Relaxed surfaces of K2PdS2 (Immm)

Miller indices refer to the conventional cell with roughly a = 3.6 Å, b = 7.1 Å, c = 9.4 Å. A slab's termination, or an adsorbate's site, needn't be the most stable one. Unless it was free, the lattice is the bulk crystal's, which may come from another functional.

A (011) slab (6 K, 3 Pd and 6 S atoms), relaxed in r2SCAN:
15
Lattice="3.6144 0 0 1.8072 5.888 0 0 0 30.4208" pbc="T T F"
K 3.614 5.075 7.921
S 1.807 2.499 8.264
Pd 3.614 1.585 9.513
S 1.807 0.63 10.754
K 1.807 3.845 11.307
K 3.614 0.816 13.45
S 3.614 4.058 13.982
Pd 1.807 3.112 15.21
S 3.614 2.166 16.439
K 3.614 5.407 16.971
K 1.807 2.378 19.114
S 1.807 5.593 19.667
Pd 3.614 4.638 20.907
S 1.807 3.725 22.157
K 3.614 1.148 22.5

A (112) slab (12 K, 6 Pd and 12 S atoms), relaxed in r2SCAN:
30
Lattice="6.1591 0 0 -3.0809 7.3883 0 0 0 30.3409" pbc="T T F"
S -2.395 6.291 7.836
K 3.289 3.194 8.03
K 0.686 6.28 8.496
Pd 0.664 0.998 8.684
S 0.224 3.259 9.242
S 2.056 1.141 10.456
K -1.852 5.321 10.833
Pd 1.625 3.32 11.193
K 5.062 1.245 11.467
S 1.204 5.545 11.933
S 3.03 3.302 13.1
K 2.31 0.142 13.557
Pd 2.646 5.532 13.838
K -0.075 3.502 14.138
S 5.368 0.372 14.595
S -2.083 5.502 15.746
K 3.36 2.372 16.203
Pd 0.638 0.342 16.503
K 0.975 5.732 16.784
S 0.255 2.572 17.241
S 2.081 0.329 18.408
K -1.777 4.629 18.874
Pd 1.66 2.554 19.148
K 5.137 0.553 19.508
S 1.229 4.733 19.885
S 3.061 2.615 21.099
Pd 2.621 4.876 21.657
K -0.482 6.983 21.845
K -0.004 2.68 22.311
S 2.599 6.971 22.505

A (132) slab (12 K, 6 Pd and 12 S atoms), relaxed in r2SCAN:
30
Lattice="6.1591 0 0 -1.1639 10.722 0 0 0 25.265" pbc="T T F"
K -0.531 9.961 7.73
S 2.496 9.159 7.84
K 1.961 4.288 8.194
S 4.958 5.293 8.31
Pd 3.809 7.279 8.353
S 2.193 1.395 9.578
K 5.291 2.439 9.743
Pd 2.549 10.278 9.937
K 0.84 7.217 9.993
S 3.954 8.454 10.271
S 1.138 4.352 11.441
K 4.24 5.407 11.467
Pd 2.537 2.461 11.719
K -0.218 10.254 11.92
S 3.966 0.591 12.068
S 0.074 7.274 13.198
K 3.095 8.332 13.345
Pd 1.503 5.404 13.546
K -0.199 2.458 13.798
S 2.903 3.513 13.824
S -1.078 10.133 14.994
K 3.2 0.647 15.272
Pd 0.327 8.309 15.328
K 4.909 5.426 15.522
S 1.848 6.47 15.687
Pd 0.232 0.586 16.912
S 5.242 2.572 16.955
K 2.08 3.576 17.071
S 0.381 9.428 17.425
K 3.408 8.625 17.535

A (121) slab (12 K, 6 Pd and 12 S atoms), relaxed in r2SCAN:
30
Lattice="6.1591 0 0 -0.1034 8.0032 0 0 0 28.7577" pbc="T T F"
K 3.989 6.208 7.711
S 0.758 7.258 8.057
S 4.382 3.067 8.435
Pd 5.798 1.158 8.467
K 1.271 4.023 8.619
K 2.899 0.685 10.103
S 6.014 1.77 10.631
Pd 4.628 3.65 10.745
S 3.183 5.539 10.848
K 0.122 6.548 11.127
K 1.893 3.158 12.692
S 4.952 4.193 13.031
Pd 3.522 6.09 13.152
S 2.093 7.99 13.3
K 5.271 0.989 13.652
K 0.787 5.616 15.106
S 3.862 6.618 15.458
Pd 2.537 0.516 15.605
S 1.106 2.412 15.727
K 4.166 3.447 16.066
K 5.937 0.058 17.63
S 2.876 1.067 17.91
Pd 1.43 2.956 18.012
S 0.044 4.836 18.127
K 3.159 5.921 18.655
K 4.787 2.582 20.138
S 1.676 3.538 20.323
Pd 0.26 5.447 20.29
S 5.197 7.35 20.7
K 2.07 0.397 21.047

A (114) slab (12 K, 6 Pd and 12 S atoms), relaxed in r2SCAN:
30
Lattice="8.0049 0 0 0.7385 7.9697 0 0 0 26.1029" pbc="T T F"
K 2.424 3.202 7.647
S 1.279 0.398 7.904
Pd 7.315 1.426 8.449
K 4.747 6.977 8.701
S 5.07 2.035 8.872
S 7.747 3.199 9.778
K 0.78 6.229 9.751
Pd 5.575 3.956 10.195
K 2.379 1.539 10.72
S 3.35 4.68 10.655
S 6.12 5.846 11.512
K 6.383 0.91 11.622
Pd 3.913 6.54 12.063
K 0.759 4.163 12.687
S 1.727 7.264 12.659
S 3.753 0.426 13.444
K 4.721 3.527 13.416
Pd 1.566 1.15 14.04
K 7.102 6.78 14.481
S 7.364 1.844 14.591
S 2.13 3.01 15.448
K 3.1 6.151 15.383
Pd 7.909 3.734 15.908
S 5.738 4.491 16.325
K 4.699 1.461 16.352
S 8.414 5.655 17.231
K 0.733 0.713 17.402
Pd 6.169 6.264 17.654
S 4.201 7.292 18.199
K 3.055 4.488 18.456

A (001) slab (6 K, 3 Pd and 6 S atoms), relaxed in r2SCAN:
15
Lattice="3.6144 0 0 0 7.1424 0 0 0 28.509" pbc="T T F"
K 0 0 8.043
S 1.807 2.02 9.541
Pd 0 3.571 9.496
S 1.807 5.122 9.541
K 0 0 11.412
K 1.807 3.571 12.418
Pd 1.807 0 14.254
S 0 1.555 14.254
S 0 5.587 14.254
K 1.807 3.571 16.091
K 0 0 17.097
S 1.807 2.02 18.968
Pd 0 3.571 19.013
S 1.807 5.122 18.968
K 0 0 20.466

A (123) slab (12 K, 6 Pd and 12 S atoms), relaxed in r2SCAN:
30
Lattice="6.1591 0 0 -2.0204 9.9593 0 0 0 27.0871" pbc="T T F"
K -0.814 8.813 7.79
S 2.769 4.829 8.501
S 2.321 9.409 8.708
Pd 2.717 7.064 8.783
K -0.298 4.924 9.194
K 2.467 1.896 9.685
S 4.125 7.617 10.47
Pd 3.755 9.934 10.59
S 5.407 2.296 10.744
K 1.006 8.008 11.434
K 3.319 4.681 11.703
S 1.045 0.452 12.416
Pd 0.66 2.799 12.573
S 0.232 5.139 12.67
K 4.069 0.97 13.36
K 4.418 7.498 13.727
S 2.096 3.328 14.417
Pd 1.668 5.668 14.514
S 1.283 8.015 14.671
K 5.168 3.786 15.385
K 1.322 0.459 15.653
S 3.08 6.171 16.343
Pd 2.711 8.492 16.497
S 4.362 0.85 16.617
K -0.139 6.571 17.402
K 2.626 3.543 17.893
Pd 5.77 1.403 18.304
S 4.146 9.017 18.379
S -0.441 3.638 18.586
K 1.122 9.613 19.297
